Relaxed structures from a DFT study of an adlayer of CH3 on Pt(111)

They can include metastable forms and reference structures, such as a clean host or a free molecule. Learned potentials proposed many of the starting structures, and made any amorphous part.

A slab (CH3Pt76), relaxed in rev-vdW-DF2 with the first 38 atoms held:
80
Lattice="12.1874 0 0 -6.0937 10.5546 0 0 0 22.5" pbc="T T F"
Pt 0 0 6
Pt 4.811 0.555 6
Pt 9.622 1.111 6
Pt 2.245 1.667 6
Pt 7.056 2.222 6
Pt -0.321 2.777 6
Pt 4.49 3.333 6
Pt 9.301 3.889 6
Pt 1.924 4.444 6
Pt 6.735 5 6
Pt -0.641 5.555 6
Pt 4.169 6.111 6
Pt -3.207 6.666 6
Pt 1.604 7.222 6
Pt 6.414 7.777 6
Pt -0.962 8.333 6
Pt 3.849 8.888 6
Pt -3.528 9.444 6
Pt 1.283 9.999 6
Pt 3.207 0.37 8.283
Pt 8.018 0.926 8.283
Pt 0.641 1.481 8.283
Pt 5.452 2.037 8.283
Pt 10.263 2.592 8.283
Pt 2.886 3.148 8.283
Pt 7.697 3.703 8.283
Pt 0.321 4.259 8.283
Pt 5.132 4.814 8.283
Pt -2.245 5.37 8.283
Pt 2.566 5.925 8.283
Pt 7.377 6.481 8.283
Pt 0 7.036 8.283
Pt 4.811 7.592 8.283
Pt -2.566 8.147 8.283
Pt 2.245 8.703 8.283
Pt -5.132 9.258 8.283
Pt -0.321 9.814 8.283
Pt 4.49 10.369 8.283
Pt 1.612 0.188 10.539
Pt 6.416 0.741 10.541
Pt 11.227 1.295 10.541
Pt 8.656 2.408 10.538
Pt 1.288 2.961 10.541
Pt -1.281 4.072 10.54
Pt 8.336 5.181 10.539
Pt 0.971 5.734 10.539
Pt 5.776 6.293 10.541
Pt -1.6 6.85 10.54
Pt 3.212 7.399 10.538
Pt -4.165 7.962 10.541
Pt 0.645 8.514 10.541
Pt 5.456 9.072 10.54
Pt -1.92 9.634 10.54
Pt 2.888 10.182 10.541
Pt 3.861 1.869 10.571
Pt 6.078 3.516 10.574
Pt 3.544 4.612 10.574
Pt 0.006 0.008 12.832
Pt 4.818 0.558 12.831
Pt 9.633 1.119 12.831
Pt 2.251 1.669 12.829
Pt 7.072 2.229 12.83
Pt -0.311 2.787 12.833
Pt 9.313 3.897 12.833
Pt 1.928 4.456 12.831
Pt 6.75 5.011 12.83
Pt -0.635 5.566 12.832
Pt 4.175 6.127 12.83
Pt -3.197 6.675 12.833
Pt 1.612 7.231 12.832
Pt 6.423 7.785 12.834
Pt -0.954 8.339 12.834
Pt 3.857 8.899 12.832
Pt -3.521 9.451 12.834
Pt 1.29 10.008 12.832
Pt 4.498 3.341 13.034
C 4.507 3.352 15.106
H 3.925 2.487 15.448
H 5.55 3.281 15.44
H 4.05 4.292 15.44

A slab (C4H12Pt76), relaxed in rev-vdW-DF2 with the first 38 atoms held:
92
Lattice="12.1874 0 0 -6.0937 10.5546 0 0 0 22.5" pbc="T T F"
Pt 0 0 6
Pt 4.811 0.555 6
Pt 9.622 1.111 6
Pt 2.245 1.667 6
Pt 7.056 2.222 6
Pt -0.321 2.777 6
Pt 4.49 3.333 6
Pt 9.301 3.889 6
Pt 1.924 4.444 6
Pt 6.735 5 6
Pt -0.641 5.555 6
Pt 4.169 6.111 6
Pt -3.207 6.666 6
Pt 1.604 7.222 6
Pt 6.414 7.777 6
Pt -0.962 8.333 6
Pt 3.849 8.888 6
Pt -3.528 9.444 6
Pt 1.283 9.999 6
Pt 3.207 0.37 8.283
Pt 8.018 0.926 8.283
Pt 0.641 1.481 8.283
Pt 5.452 2.037 8.283
Pt 10.263 2.592 8.283
Pt 2.886 3.148 8.283
Pt 7.697 3.703 8.283
Pt 0.321 4.259 8.283
Pt 5.132 4.814 8.283
Pt -2.245 5.37 8.283
Pt 2.566 5.925 8.283
Pt 7.377 6.481 8.283
Pt 0 7.036 8.283
Pt 4.811 7.592 8.283
Pt -2.566 8.147 8.283
Pt 2.245 8.703 8.283
Pt -5.132 9.258 8.283
Pt -0.321 9.814 8.283
Pt 4.49 10.369 8.283
Pt 6.414 0.741 10.531
Pt 6.097 3.516 10.53
Pt 3.53 4.633 10.529
Pt 8.345 5.177 10.529
Pt 3.209 7.408 10.531
Pt 0.647 8.518 10.532
Pt -1.925 9.62 10.53
Pt 1.611 0.202 10.56
Pt 11.214 1.292 10.558
Pt 3.83 1.848 10.569
Pt 8.68 2.39 10.565
Pt 1.294 2.945 10.562
Pt -1.268 4.085 10.558
Pt 0.947 5.733 10.565
Pt 5.786 6.312 10.565
Pt -1.592 6.835 10.566
Pt -4.18 7.96 10.562
Pt 5.472 9.059 10.561
Pt 2.905 10.199 10.563
Pt 0.009 0 12.805
Pt 4.829 0.562 12.821
Pt 7.057 2.226 12.822
Pt -0.314 2.783 12.804
Pt 4.502 3.341 12.817
Pt 9.299 3.898 12.812
Pt 1.938 4.455 12.814
Pt 6.744 4.999 12.818
Pt 4.177 6.106 12.823
Pt -3.199 6.671 12.814
Pt 1.616 7.233 12.82
Pt -0.957 8.345 12.82
Pt 3.849 8.89 12.814
Pt -3.511 9.444 12.811
Pt 1.288 10 12.819
Pt 9.628 1.117 13.025
Pt 2.254 1.668 13.025
Pt -0.63 5.559 13.023
Pt 6.415 7.781 13.025
C 9.664 1.133 15.096
C 2.233 1.676 15.096
C -0.621 5.541 15.094
C 6.422 7.816 15.096
H 1.793 0.729 15.438
H 10.713 1.122 15.423
H 3.268 1.774 15.447
H 9.158 2.045 15.44
H 1.628 2.53 15.429
H -0.918 4.538 15.43
H 0.394 5.782 15.435
H -1.339 6.296 15.442
H 7.388 8.219 15.428
H 5.595 8.456 15.431
H 9.136 0.238 15.45
H 6.286 6.787 15.452

A slab (C4H12Pt76), relaxed in rev-vdW-DF2 with the first 38 atoms held:
92
Lattice="12.1874 0 0 -6.0937 10.5546 0 0 0 22.5" pbc="T T F"
Pt 0 0 6
Pt 4.811 0.555 6
Pt 9.622 1.111 6
Pt 2.245 1.667 6
Pt 7.056 2.222 6
Pt -0.321 2.777 6
Pt 4.49 3.333 6
Pt 9.301 3.889 6
Pt 1.924 4.444 6
Pt 6.735 5 6
Pt -0.641 5.555 6
Pt 4.169 6.111 6
Pt -3.207 6.666 6
Pt 1.604 7.222 6
Pt 6.414 7.777 6
Pt -0.962 8.333 6
Pt 3.849 8.888 6
Pt -3.528 9.444 6
Pt 1.283 9.999 6
Pt 3.207 0.37 8.283
Pt 8.018 0.926 8.283
Pt 0.641 1.481 8.283
Pt 5.452 2.037 8.283
Pt 10.263 2.592 8.283
Pt 2.886 3.148 8.283
Pt 7.697 3.703 8.283
Pt 0.321 4.259 8.283
Pt 5.132 4.814 8.283
Pt -2.245 5.37 8.283
Pt 2.566 5.925 8.283
Pt 7.377 6.481 8.283
Pt 0 7.036 8.283
Pt 4.811 7.592 8.283
Pt -2.566 8.147 8.283
Pt 2.245 8.703 8.283
Pt -5.132 9.258 8.283
Pt -0.321 9.814 8.283
Pt 4.49 10.369 8.283
Pt 6.413 0.739 10.533
Pt 6.096 3.511 10.53
Pt 8.338 5.178 10.528
Pt -4.166 7.958 10.53
Pt 0.653 8.515 10.531
Pt 5.459 9.076 10.53
Pt -1.922 9.621 10.53
Pt 1.611 0.204 10.563
Pt 11.213 1.299 10.562
Pt 3.83 1.853 10.566
Pt 8.678 2.392 10.565
Pt 1.297 2.949 10.559
Pt -1.267 4.087 10.56
Pt 3.534 4.648 10.559
Pt 0.95 5.733 10.562
Pt 5.756 6.291 10.568
Pt -1.587 6.831 10.568
Pt 3.219 7.394 10.562
Pt 2.899 10.199 10.563
Pt 4.824 0.558 12.821
Pt 7.055 2.228 12.821
Pt -0.318 2.782 12.805
Pt 4.502 3.333 12.811
Pt 9.301 3.898 12.812
Pt 1.936 4.448 12.806
Pt 6.751 5.004 12.822
Pt -3.204 6.672 12.82
Pt 1.608 7.234 12.812
Pt 6.423 7.786 12.818
Pt -0.964 8.347 12.819
Pt 3.853 8.893 12.813
Pt -3.517 9.44 12.82
Pt 1.288 9.997 12.82
Pt -6.083 10.546 12.814
Pt 9.625 1.118 13.023
Pt 2.249 1.667 13.026
Pt -0.633 5.561 13.026
Pt 4.179 6.108 13.025
C 9.654 1.141 15.094
C 2.236 1.701 15.096
C -0.603 5.547 15.097
C 4.166 6.108 15.096
H 9.237 0.19 15.449
H 1.822 0.747 15.449
H 10.696 1.257 15.422
H 3.27 1.826 15.442
H 9.041 1.986 15.435
H 1.611 2.542 15.424
H -1.155 4.662 15.44
H 3.933 5.09 15.436
H 0.444 5.507 15.427
H 5.16 6.416 15.444
H -1.086 6.468 15.449
H 3.399 6.818 15.431

A slab (C4H12Pt76), relaxed in rev-vdW-DF2 with the first 38 atoms held:
92
Lattice="12.1874 0 0 -6.0937 10.5546 0 0 0 22.5" pbc="T T F"
Pt 0 0 6
Pt 4.811 0.555 6
Pt 9.622 1.111 6
Pt 2.245 1.667 6
Pt 7.056 2.222 6
Pt -0.321 2.777 6
Pt 4.49 3.333 6
Pt 9.301 3.889 6
Pt 1.924 4.444 6
Pt 6.735 5 6
Pt -0.641 5.555 6
Pt 4.169 6.111 6
Pt -3.207 6.666 6
Pt 1.604 7.222 6
Pt 6.414 7.777 6
Pt -0.962 8.333 6
Pt 3.849 8.888 6
Pt -3.528 9.444 6
Pt 1.283 9.999 6
Pt 3.207 0.37 8.283
Pt 8.018 0.926 8.283
Pt 0.641 1.481 8.283
Pt 5.452 2.037 8.283
Pt 10.263 2.592 8.283
Pt 2.886 3.148 8.283
Pt 7.697 3.703 8.283
Pt 0.321 4.259 8.283
Pt 5.132 4.814 8.283
Pt -2.245 5.37 8.283
Pt 2.566 5.925 8.283
Pt 7.377 6.481 8.283
Pt 0 7.036 8.283
Pt 4.811 7.592 8.283
Pt -2.566 8.147 8.283
Pt 2.245 8.703 8.283
Pt -5.132 9.258 8.283
Pt -0.321 9.814 8.283
Pt 4.49 10.369 8.283
Pt 6.413 0.739 10.533
Pt 6.096 3.511 10.53
Pt 8.338 5.178 10.527
Pt -4.167 7.958 10.529
Pt 0.653 8.515 10.531
Pt 5.459 9.075 10.531
Pt -1.922 9.621 10.531
Pt 1.612 0.204 10.563
Pt 11.213 1.299 10.562
Pt 3.831 1.853 10.566
Pt 8.678 2.392 10.565
Pt 1.298 2.949 10.559
Pt -1.267 4.087 10.56
Pt 3.534 4.648 10.559
Pt 0.95 5.733 10.562
Pt 5.756 6.291 10.568
Pt -1.586 6.831 10.568
Pt 3.22 7.394 10.562
Pt 2.899 10.199 10.563
Pt 4.824 0.558 12.822
Pt 7.055 2.228 12.822
Pt -0.318 2.781 12.804
Pt 4.502 3.334 12.812
Pt 9.302 3.898 12.812
Pt 1.935 4.448 12.807
Pt 6.751 5.004 12.82
Pt -3.204 6.672 12.819
Pt 1.609 7.234 12.813
Pt 6.422 7.785 12.82
Pt -0.964 8.347 12.82
Pt 3.853 8.894 12.813
Pt -3.517 9.44 12.819
Pt 1.288 9.997 12.819
Pt -6.082 10.546 12.814
Pt 9.625 1.119 13.024
Pt 2.249 1.667 13.026
Pt -0.633 5.561 13.027
Pt 4.179 6.109 13.025
C 9.654 1.142 15.095
C 2.24 1.705 15.096
C -0.603 5.548 15.097
C 4.165 6.103 15.096
H 10.667 0.88 15.427
H 3.234 2.021 15.437
H 9.381 2.151 15.43
H 1.471 2.418 15.425
H -0.731 4.511 15.435
H 3.492 5.302 15.432
H 5.19 5.922 15.444
H 0.362 5.951 15.431
H 3.805 7.083 15.436
H 8.924 0.404 15.451
H 2.01 0.692 15.453
H -1.43 6.177 15.451

A slab (C4H12Pt76), relaxed in rev-vdW-DF2 with the first 38 atoms held:
92
Lattice="12.1874 0 0 -6.0937 10.5546 0 0 0 22.5" pbc="T T F"
Pt 0 0 6
Pt 4.811 0.555 6
Pt 9.622 1.111 6
Pt 2.245 1.667 6
Pt 7.056 2.222 6
Pt -0.321 2.777 6
Pt 4.49 3.333 6
Pt 9.301 3.889 6
Pt 1.924 4.444 6
Pt 6.735 5 6
Pt -0.641 5.555 6
Pt 4.169 6.111 6
Pt -3.207 6.666 6
Pt 1.604 7.222 6
Pt 6.414 7.777 6
Pt -0.962 8.333 6
Pt 3.849 8.888 6
Pt -3.528 9.444 6
Pt 1.283 9.999 6
Pt 3.207 0.37 8.283
Pt 8.018 0.926 8.283
Pt 0.641 1.481 8.283
Pt 5.452 2.037 8.283
Pt 10.263 2.592 8.283
Pt 2.886 3.148 8.283
Pt 7.697 3.703 8.283
Pt 0.321 4.259 8.283
Pt 5.132 4.814 8.283
Pt -2.245 5.37 8.283
Pt 2.566 5.925 8.283
Pt 7.377 6.481 8.283
Pt 0 7.036 8.283
Pt 4.811 7.592 8.283
Pt -2.566 8.147 8.283
Pt 2.245 8.703 8.283
Pt -5.132 9.258 8.283
Pt -0.321 9.814 8.283
Pt 4.49 10.369 8.283
Pt 6.416 0.742 10.532
Pt 3.855 1.852 10.532
Pt 1.282 2.954 10.53
Pt 3.527 4.63 10.531
Pt 3.211 7.404 10.53
Pt 0.643 8.522 10.529
Pt 5.458 9.066 10.529
Pt 1.615 0.168 10.565
Pt 11.214 1.294 10.562
Pt 8.68 2.393 10.561
Pt 6.112 3.533 10.563
Pt -1.276 4.09 10.56
Pt 8.328 5.181 10.559
Pt 0.944 5.737 10.569
Pt 5.794 6.278 10.565
Pt -1.592 6.834 10.561
Pt -4.154 7.973 10.558
Pt -1.94 9.622 10.565
Pt 2.9 10.201 10.565
Pt 0.009 0.004 12.814
Pt 4.824 0.567 12.821
Pt 2.25 1.679 12.819
Pt 7.056 2.223 12.814
Pt -0.304 2.777 12.812
Pt 4.495 3.333 12.819
Pt 9.31 3.889 12.805
Pt 1.942 4.45 12.822
Pt 4.17 6.115 12.822
Pt -3.201 6.672 12.803
Pt 1.615 7.229 12.817
Pt 6.412 7.786 12.812
Pt -0.948 8.343 12.814
Pt 3.858 8.888 12.819
Pt 1.29 9.994 12.822
Pt 9.622 1.115 13.024
Pt 6.741 5.006 13.025
Pt -0.633 5.556 13.025
Pt -3.516 9.447 13.023
C 9.628 1.151 15.095
C 6.778 5.019 15.096
C -0.654 5.564 15.096
C -3.506 9.43 15.094
H 10.661 1.309 15.431
H 8.979 1.972 15.427
H 6.333 4.079 15.448
H -0.944 4.561 15.439
H 7.823 5.103 15.423
H 0.355 5.818 15.446
H 6.191 5.88 15.442
H -1.382 6.316 15.428
H -4.001 8.51 15.431
H -2.461 9.459 15.432
H -4.051 10.316 15.443
H 9.245 0.185 15.451

A slab (C6H18Pt76), relaxed in rev-vdW-DF2 with the first 38 atoms held:
100
Lattice="12.1874 0 0 -6.0937 10.5546 0 0 0 22.5" pbc="T T F"
Pt 0 0 6
Pt 4.811 0.555 6
Pt 9.622 1.111 6
Pt 2.245 1.667 6
Pt 7.056 2.222 6
Pt -0.321 2.777 6
Pt 4.49 3.333 6
Pt 9.301 3.889 6
Pt 1.924 4.444 6
Pt 6.735 5 6
Pt -0.641 5.555 6
Pt 4.169 6.111 6
Pt -3.207 6.666 6
Pt 1.604 7.222 6
Pt 6.414 7.777 6
Pt -0.962 8.333 6
Pt 3.849 8.888 6
Pt -3.528 9.444 6
Pt 1.283 9.999 6
Pt 3.207 0.37 8.283
Pt 8.018 0.926 8.283
Pt 0.641 1.481 8.283
Pt 5.452 2.037 8.283
Pt 10.263 2.592 8.283
Pt 2.886 3.148 8.283
Pt 7.697 3.703 8.283
Pt 0.321 4.259 8.283
Pt 5.132 4.814 8.283
Pt -2.245 5.37 8.283
Pt 2.566 5.925 8.283
Pt 7.377 6.481 8.283
Pt 0 7.036 8.283
Pt 4.811 7.592 8.283
Pt -2.566 8.147 8.283
Pt 2.245 8.703 8.283
Pt -5.132 9.258 8.283
Pt -0.321 9.814 8.283
Pt 4.49 10.369 8.283
Pt 6.395 0.737 10.542
Pt 1.304 2.946 10.549
Pt 6.101 3.534 10.548
Pt -1.278 4.076 10.518
Pt 3.542 4.624 10.524
Pt -1.613 6.851 10.527
Pt 5.467 9.047 10.546
Pt 2.901 10.196 10.547
Pt 1.617 0.202 10.555
Pt 11.21 1.288 10.551
Pt 3.848 1.826 10.609
Pt 8.672 2.388 10.553
Pt 8.319 5.18 10.563
Pt 0.975 5.752 10.558
Pt 5.803 6.299 10.61
Pt 3.2 7.399 10.555
Pt -4.183 7.965 10.566
Pt 0.658 8.498 10.553
Pt -1.912 9.642 10.559
Pt 0.012 0.007 12.783
Pt 7.068 2.21 12.783
Pt -0.323 2.793 12.789
Pt 4.487 3.328 12.803
Pt 9.311 3.899 12.803
Pt 1.93 4.446 12.801
Pt -0.634 5.546 12.817
Pt 4.184 6.102 12.807
Pt -3.196 6.666 12.822
Pt -0.963 8.321 12.806
Pt 3.855 8.883 12.792
Pt -3.512 9.435 12.809
Pt 1.3 9.987 12.783
Pt 4.843 0.544 13.027
Pt 9.633 1.109 13.012
Pt 2.23 1.667 13.024
Pt 6.749 4.971 13.029
Pt 1.605 7.22 13.016
Pt 6.414 7.795 13.031
C 5.085 0.474 15.083
C 9.639 1.104 15.081
C 2.009 1.743 15.083
C 6.787 4.73 15.087
C 1.625 7.264 15.086
C 6.374 8.041 15.088
H 6.091 0.106 15.325
H 1.012 2.132 15.33
H 6.939 3.67 15.331
H 6.2 9.098 15.33
H 8.958 0.314 15.427
H 10.663 0.905 15.426
H 9.302 2.089 15.431
H 1.65 6.228 15.449
H 0.712 7.771 15.428
H 2.519 7.812 15.414
H 2.132 0.724 15.474
H 4.948 1.491 15.473
H 2.786 2.412 15.478
H 5.821 5.077 15.479
H 7.614 5.335 15.482
H 5.559 7.42 15.483
H 7.345 7.714 15.483
H -1.77 10.347 15.486

A slab (C6H18Pt76), relaxed in rev-vdW-DF2 with the first 38 atoms held:
100
Lattice="12.1874 0 0 -6.0937 10.5546 0 0 0 22.5" pbc="T T F"
Pt 0 0 6
Pt 4.811 0.555 6
Pt 9.622 1.111 6
Pt 2.245 1.667 6
Pt 7.056 2.222 6
Pt -0.321 2.777 6
Pt 4.49 3.333 6
Pt 9.301 3.889 6
Pt 1.924 4.444 6
Pt 6.735 5 6
Pt -0.641 5.555 6
Pt 4.169 6.111 6
Pt -3.207 6.666 6
Pt 1.604 7.222 6
Pt 6.414 7.777 6
Pt -0.962 8.333 6
Pt 3.849 8.888 6
Pt -3.528 9.444 6
Pt 1.283 9.999 6
Pt 3.207 0.37 8.283
Pt 8.018 0.926 8.283
Pt 0.641 1.481 8.283
Pt 5.452 2.037 8.283
Pt 10.263 2.592 8.283
Pt 2.886 3.148 8.283
Pt 7.697 3.703 8.283
Pt 0.321 4.259 8.283
Pt 5.132 4.814 8.283
Pt -2.245 5.37 8.283
Pt 2.566 5.925 8.283
Pt 7.377 6.481 8.283
Pt 0 7.036 8.283
Pt 4.811 7.592 8.283
Pt -2.566 8.147 8.283
Pt 2.245 8.703 8.283
Pt -5.132 9.258 8.283
Pt -0.321 9.814 8.283
Pt 4.49 10.369 8.283
Pt 6.422 0.739 10.523
Pt -1.274 4.071 10.523
Pt 0.982 5.718 10.549
Pt 3.22 7.429 10.544
Pt -4.17 7.965 10.52
Pt 0.636 8.517 10.549
Pt 1.609 0.205 10.551
Pt 11.218 1.295 10.562
Pt 3.837 1.845 10.559
Pt 8.675 2.381 10.553
Pt 1.315 2.961 10.606
Pt 6.101 3.528 10.555
Pt 3.513 4.624 10.557
Pt 8.327 5.176 10.55
Pt 5.786 6.276 10.553
Pt -1.586 6.863 10.554
Pt 5.442 9.07 10.561
Pt -1.907 9.612 10.557
Pt 2.921 10.185 10.608
Pt 4.827 0.561 12.805
Pt 7.065 2.214 12.806
Pt -0.296 2.773 12.805
Pt 4.502 3.324 12.807
Pt 9.314 3.903 12.794
Pt -0.639 5.55 12.805
Pt 4.184 6.093 12.785
Pt -3.194 6.662 12.799
Pt 1.609 7.231 12.78
Pt 6.432 7.777 12.807
Pt -3.518 9.422 12.798
Pt 1.304 10.003 12.803
Pt -6.082 10.547 12.807
Pt 9.632 1.137 13.026
Pt 2.261 1.636 13.027
Pt 1.928 4.468 13.026
Pt 6.745 4.994 13.012
Pt -0.951 8.334 13.011
Pt 3.863 8.857 13.027
C 2.299 1.418 15.088
C 9.632 1.376 15.085
C 1.92 4.723 15.082
C 6.75 5.005 15.083
C -0.918 8.348 15.082
C 3.875 8.616 15.085
H 2.426 0.357 15.34
H 9.597 2.446 15.333
H 1.766 5.783 15.324
H 3.882 7.545 15.332
H 6.618 3.971 15.43
H 7.713 5.41 15.423
H 5.923 5.64 15.428
H -1.61 7.572 15.437
H 0.107 8.135 15.415
H -1.235 9.341 15.427
H 8.742 0.865 15.476
H 10.552 0.923 15.476
H 1.343 1.791 15.478
H 3.14 2.008 15.475
H 1.099 4.119 15.488
H 2.89 4.38 15.467
H 2.969 9.094 15.481
H 4.779 9.101 15.478

A slab (C6H18Pt76), relaxed in rev-vdW-DF2 with the first 38 atoms held:
100
Lattice="12.1874 0 0 -6.0937 10.5546 0 0 0 22.5" pbc="T T F"
Pt 0 0 6
Pt 4.811 0.555 6
Pt 9.622 1.111 6
Pt 2.245 1.667 6
Pt 7.056 2.222 6
Pt -0.321 2.777 6
Pt 4.49 3.333 6
Pt 9.301 3.889 6
Pt 1.924 4.444 6
Pt 6.735 5 6
Pt -0.641 5.555 6
Pt 4.169 6.111 6
Pt -3.207 6.666 6
Pt 1.604 7.222 6
Pt 6.414 7.777 6
Pt -0.962 8.333 6
Pt 3.849 8.888 6
Pt -3.528 9.444 6
Pt 1.283 9.999 6
Pt 3.207 0.37 8.283
Pt 8.018 0.926 8.283
Pt 0.641 1.481 8.283
Pt 5.452 2.037 8.283
Pt 10.263 2.592 8.283
Pt 2.886 3.148 8.283
Pt 7.697 3.703 8.283
Pt 0.321 4.259 8.283
Pt 5.132 4.814 8.283
Pt -2.245 5.37 8.283
Pt 2.566 5.925 8.283
Pt 7.377 6.481 8.283
Pt 0 7.036 8.283
Pt 4.811 7.592 8.283
Pt -2.566 8.147 8.283
Pt 2.245 8.703 8.283
Pt -5.132 9.258 8.283
Pt -0.321 9.814 8.283
Pt 4.49 10.369 8.283
Pt 1.618 0.198 10.548
Pt 6.417 0.742 10.519
Pt 11.212 1.29 10.544
Pt 6.108 3.54 10.549
Pt -1.272 4.096 10.545
Pt 3.534 4.637 10.525
Pt 3.208 7.402 10.527
Pt -1.912 9.602 10.548
Pt 3.837 1.849 10.553
Pt 8.681 2.392 10.553
Pt 1.298 2.945 10.554
Pt 8.333 5.184 10.556
Pt 0.946 5.734 10.567
Pt 5.808 6.297 10.613
Pt -1.578 6.852 10.607
Pt -4.178 7.955 10.559
Pt 0.629 8.511 10.563
Pt 5.471 9.046 10.55
Pt 2.903 10.193 10.555
Pt 0.01 0.006 12.782
Pt 4.828 0.57 12.794
Pt 7.061 2.206 12.793
Pt -0.307 2.767 12.783
Pt 4.502 3.337 12.799
Pt 9.31 3.888 12.791
Pt 1.945 4.451 12.808
Pt 4.186 6.105 12.819
Pt -3.187 6.663 12.804
Pt 1.621 7.224 12.821
Pt 3.852 8.882 12.809
Pt -3.513 9.44 12.792
Pt 1.299 9.989 12.802
Pt 9.631 1.112 13.013
Pt 2.257 1.663 13.012
Pt 6.752 4.977 13.027
Pt -0.619 5.525 13.031
Pt 6.417 7.802 13.03
Pt -0.955 8.354 13.028
C 9.658 1.147 15.083
C 2.252 1.647 15.082
C 6.817 4.752 15.086
C -0.6 5.287 15.089
C 6.417 8.059 15.086
C -0.985 8.598 15.086
H 6.928 3.688 15.335
H -0.528 4.22 15.336
H 6.304 9.124 15.327
H -1.081 9.664 15.329
H 8.891 0.449 15.446
H 2.32 0.604 15.421
H 10.655 0.835 15.422
H 1.316 2.105 15.428
H 3.117 2.225 15.434
H 9.44 2.171 15.418
H 5.874 5.141 15.49
H 7.674 5.325 15.465
H -1.536 5.706 15.481
H 0.27 5.829 15.484
H 5.574 7.485 15.492
H 7.374 7.682 15.472
H -1.846 8.038 15.475
H -0.043 8.199 15.483

A slab (C6H18Pt76), relaxed in rev-vdW-DF2 with the first 38 atoms held:
100
Lattice="12.1874 0 0 -6.0937 10.5546 0 0 0 22.5" pbc="T T F"
Pt 0 0 6
Pt 4.811 0.555 6
Pt 9.622 1.111 6
Pt 2.245 1.667 6
Pt 7.056 2.222 6
Pt -0.321 2.777 6
Pt 4.49 3.333 6
Pt 9.301 3.889 6
Pt 1.924 4.444 6
Pt 6.735 5 6
Pt -0.641 5.555 6
Pt 4.169 6.111 6
Pt -3.207 6.666 6
Pt 1.604 7.222 6
Pt 6.414 7.777 6
Pt -0.962 8.333 6
Pt 3.849 8.888 6
Pt -3.528 9.444 6
Pt 1.283 9.999 6
Pt 3.207 0.37 8.283
Pt 8.018 0.926 8.283
Pt 0.641 1.481 8.283
Pt 5.452 2.037 8.283
Pt 10.263 2.592 8.283
Pt 2.886 3.148 8.283
Pt 7.697 3.703 8.283
Pt 0.321 4.259 8.283
Pt 5.132 4.814 8.283
Pt -2.245 5.37 8.283
Pt 2.566 5.925 8.283
Pt 7.377 6.481 8.283
Pt 0 7.036 8.283
Pt 4.811 7.592 8.283
Pt -2.566 8.147 8.283
Pt 2.245 8.703 8.283
Pt -5.132 9.258 8.283
Pt -0.321 9.814 8.283
Pt 4.49 10.369 8.283
Pt 6.4 0.741 10.549
Pt 8.673 2.382 10.547
Pt 1.304 2.939 10.548
Pt -1.272 4.09 10.544
Pt 3.531 4.62 10.519
Pt 3.219 7.423 10.548
Pt -4.162 7.971 10.524
Pt 0.65 8.52 10.524
Pt 1.609 0.199 10.565
Pt 11.21 1.292 10.559
Pt 3.846 1.823 10.61
Pt 6.103 3.526 10.554
Pt 8.322 5.179 10.552
Pt 0.952 5.732 10.554
Pt 5.791 6.278 10.558
Pt -1.59 6.836 10.556
Pt 5.442 9.067 10.56
Pt -1.914 9.643 10.563
Pt 2.92 10.188 10.602
Pt 7.061 2.221 12.791
Pt -0.318 2.778 12.782
Pt 4.493 3.321 12.807
Pt 9.308 3.903 12.785
Pt 1.94 4.448 12.803
Pt 4.174 6.09 12.793
Pt -3.2 6.672 12.803
Pt 1.611 7.218 12.799
Pt 6.425 7.779 12.809
Pt -0.957 8.328 12.804
Pt -3.515 9.43 12.823
Pt 1.309 9.985 12.79
Pt -6.082 10.543 12.808
Pt 4.838 0.542 13.03
Pt 9.624 1.134 13.027
Pt 2.227 1.669 13.03
Pt 6.743 4.999 13.017
Pt -0.631 5.549 13.012
Pt 3.865 8.857 13.023
C 5.067 0.473 15.088
C 9.604 1.391 15.082
C 2.01 1.782 15.088
C 6.771 4.98 15.087
C -0.626 5.531 15.082
C 3.906 8.641 15.084
H 6.041 0.03 15.335
H 1.041 2.239 15.33
H 9.453 2.452 15.323
H 4.03 7.58 15.337
H 6.896 3.941 15.422
H -0.995 4.553 15.421
H 5.817 5.389 15.446
H 7.611 5.6 15.428
H 0.404 5.696 15.426
H -1.285 6.337 15.432
H 2.062 0.76 15.486
H 8.778 0.79 15.486
H 10.569 1.044 15.475
H 5.009 1.502 15.467
H 2.829 2.401 15.477
H 2.951 9.016 15.476
H 4.75 9.228 15.469
H -1.838 10.411 15.494
